Relaxed point defects in CaPt3Al2 (P6/mmm)

Each is one defect in a periodic cell, named by the atoms that it adds and removes. Nearby atoms may have rearranged, and its site needn't be the most stable one. Unless it was free, the lattice is the bulk crystal's, which may come from another functional.

One Ca vacancy (Al18Ca8Pt27), relaxed in r2SCAN:
53
Lattice="-8.3944 -4.8465 0 8.3944 -4.8465 0 0 0 11.6965" pbc="T T T"
Al 0 -6.692 0
Ca -2.798 -4.847 0
Ca 2.798 -4.847 0
Al -5.795 -3.346 0
Al 5.795 -3.346 0
Al 0 -3.001 0
Al -2.599 -1.501 0
Al 2.599 -1.501 0
Pt 0 -4.847 1.83
Pt -4.197 -2.423 1.83
Pt 4.197 -2.423 1.83
Pt -1.428 -7.219 2.003
Pt 1.428 -7.219 2.003
Pt -5.538 -4.847 2.003
Pt 5.538 -4.847 2.003
Pt -1.428 -2.474 2.003
Pt 1.428 -2.474 2.003
Ca 0 0 3.618
Al 0 -6.428 3.9
Ca -2.798 -4.847 3.911
Ca 2.798 -4.847 3.911
Al 0 -3.265 3.9
Al -5.567 -3.214 3.9
Al 5.567 -3.214 3.9
Al -2.828 -1.632 3.9
Al 2.828 -1.632 3.9
Pt -1.404 -7.261 5.848
Pt 1.404 -7.261 5.848
Pt -5.586 -4.847 5.848
Pt 0 -4.847 5.848
Pt 5.586 -4.847 5.848
Pt -4.197 -2.423 5.848
Pt -1.404 -2.432 5.848
Pt 1.404 -2.432 5.848
Pt 4.197 -2.423 5.848
Al 0 -6.428 7.796
Ca -2.798 -4.847 7.786
Ca 2.798 -4.847 7.786
Al 0 -3.265 7.796
Al -5.567 -3.214 7.796
Al 5.567 -3.214 7.796
Al -2.828 -1.632 7.796
Al 2.828 -1.632 7.796
Ca 0 0 8.078
Pt -1.428 -7.219 9.693
Pt 1.428 -7.219 9.693
Pt -5.538 -4.847 9.693
Pt 5.538 -4.847 9.693
Pt -1.428 -2.474 9.693
Pt 1.428 -2.474 9.693
Pt 0 -4.847 9.867
Pt -4.197 -2.423 9.867
Pt 4.197 -2.423 9.867

One Pt vacancy (Al18Ca9Pt26), relaxed in r2SCAN:
53
Lattice="-8.3944 -4.8465 0 8.3944 -4.8465 0 0 0 11.6965" pbc="T T T"
Al -5.596 -6.457 0.068
Al -5.596 -3.236 0.068
Pt -1.399 -7.27 1.949
Pt 1.42 -7.243 1.949
Pt 4.176 -7.243 1.949
Pt -0.093 -4.847 1.949
Pt 5.689 -4.847 1.949
Pt -1.399 -2.423 1.949
Pt 1.42 -2.45 1.949
Pt 4.176 -2.45 1.949
Al -5.596 -6.457 3.831
Al -5.596 -3.236 3.831
Al -2.793 -8.065 3.91
Al -0.005 -6.474 3.91
Ca 2.798 -4.847 3.923
Al -0.005 -3.219 3.91
Al -2.793 -1.628 3.91
Ca -2.77 -4.847 3.971
Ca 8.366 -4.847 3.971
Pt -5.596 -4.847 5.711
Pt 1.409 -7.276 5.848
Pt 0.011 -4.847 5.849
Pt 5.585 -4.847 5.849
Pt -4.207 -2.429 5.848
Pt 1.409 -2.417 5.848
Pt 4.187 -2.417 5.848
Pt -1.399 -7.27 5.873
Pt -1.399 -2.423 5.873
Al 0.037 -6.47 7.798
Al 5.559 -6.47 7.798
Al -5.596 -6.357 7.798
Ca -2.755 -4.847 7.798
Ca 2.798 -4.847 7.798
Ca 8.351 -4.847 7.798
Al -5.596 -3.336 7.798
Al 0.037 -3.223 7.798
Al 5.559 -3.223 7.798
Pt -1.399 -7.27 9.723
Pt 1.409 -7.276 9.747
Pt 0.011 -4.847 9.746
Pt 5.585 -4.847 9.746
Pt -4.207 -2.429 9.747
Pt -1.399 -2.423 9.723
Pt 1.409 -2.417 9.747
Pt 4.187 -2.417 9.747
Pt -5.596 -4.847 9.884
Ca -2.77 -4.847 11.625
Ca 8.366 -4.847 11.625
Al -2.793 -8.065 11.685
Al -0.005 -6.474 11.685
Ca 2.798 -4.847 11.672
Al -0.005 -3.219 11.685
Al -2.793 -1.628 11.685

One Al vacancy (Al17Ca9Pt27), relaxed in r2SCAN:
53
Lattice="-8.3944 -4.8465 0 8.3944 -4.8465 0 0 0 11.6965" pbc="T T T"
Ca 0 -9.493 0
Ca -2.625 -4.946 0
Ca 2.625 -4.946 0
Al -5.509 -3.281 0
Al 5.509 -3.281 0
Al 0 -3.13 0
Al -2.798 -1.616 0
Al 2.798 -1.616 0
Pt -1.369 -7.253 1.856
Pt 1.369 -7.253 1.856
Pt 0 -4.881 1.856
Pt -5.597 -4.849 1.963
Pt 5.597 -4.849 1.963
Pt -4.196 -2.422 1.963
Pt -1.401 -2.423 1.963
Pt 1.401 -2.423 1.963
Pt 4.196 -2.422 1.963
Al -2.716 -8.03 3.861
Al 2.716 -8.03 3.861
Al 0 -6.462 3.857
Ca -2.838 -4.824 3.899
Ca 2.838 -4.824 3.899
Al 0 -3.326 3.861
Al -2.798 -1.616 3.922
Al 2.798 -1.616 3.922
Ca 0 -0.046 3.899
Pt -4.171 -7.258 5.848
Pt -1.386 -7.262 5.848
Pt 1.386 -7.262 5.848
Pt 4.171 -7.258 5.848
Pt 0 -4.861 5.848
Pt -5.62 -4.83 5.848
Pt 5.62 -4.83 5.848
Pt -1.396 -2.452 5.848
Pt 1.396 -2.452 5.848
Al -2.716 -8.03 7.836
Al 2.716 -8.03 7.836
Al 0 -6.462 7.84
Ca -2.838 -4.824 7.798
Ca 2.838 -4.824 7.798
Al 0 -3.326 7.836
Al -2.798 -1.616 7.774
Al 2.798 -1.616 7.774
Ca 0 -0.046 7.798
Pt -5.597 -4.849 9.733
Pt 5.597 -4.849 9.733
Pt -4.196 -2.422 9.733
Pt -1.401 -2.423 9.733
Pt 1.401 -2.423 9.733
Pt 4.196 -2.422 9.733
Pt -1.369 -7.253 9.84
Pt 1.369 -7.253 9.84
Pt 0 -4.881 9.84
